Relaxed crystal structures

La3Re2O9 (P-1), relaxed in r2SCAN:
{"group": "P-1", "cell": {"a": 5.674, "b": 6.87, "c": 11.158, "alpha": 77.57, "beta": 75.65, "gamma": 69.14}, "sites": [["La", "2i", 0.0043, 0.2229, 0.2691], ["La", "2i", 0.2244, 0.1632, 0.8824], ["La", "2i", 0.2819, 0.5944, 0.3811], ["Re", "2i", 0.3574, 0.1211, 0.5701], ["Re", "2i", 0.49, 0.6103, 0.9096], ["O", "2i", 0.068, 0.1145, 0.7099], ["O", "2i", 0.1175, 0.2518, 0.4608], ["O", "2i", 0.1476, 0.8103, 0.9356], ["O", "2i", 0.1806, 0.5098, 0.1884], ["O", "2i", 0.3029, 0.4152, 0.5904], ["O", "2i", 0.3602, 0.4797, 0.8162], ["O", "2i", 0.3723, 0.8221, 0.576], ["O", "2i", 0.3885, 0.1725, 0.0727], ["O", "2i", 0.416, 0.9402, 0.3144]]}
